Relaxed surfaces of Ti4C3Bi (P63/mmc)

Miller indices refer to the conventional cell with roughly a = 3.2 Å, c = 23.4 Å. A slab's termination, or an adsorbate's site, needn't be the most stable one. Unless it was free, the lattice is the bulk crystal's, which may come from another functional.

A (0001) slab with Bi beyond the crystal's formula (Bi3C6Ti8), relaxed in r2SCAN:
17
Lattice="3.1753 0 0 -1.5876 2.7498 0 0 0 38.384" pbc="T T F"
Bi 0 1.833 7.284
Ti 0 0 9.724
C 1.588 0.917 10.735
Ti 0 1.833 12.084
C 0 0 13.248
Ti 1.588 0.917 14.43
C 0 1.833 15.767
Ti 0 0 16.763
Bi 1.588 0.917 19.192
Ti 0 0 21.621
C 0 1.833 22.617
Ti 1.588 0.917 23.954
C 0 0 25.136
Ti 0 1.833 26.3
C 1.588 0.917 27.649
Ti 0 0 28.66
Bi 0 1.833 31.1
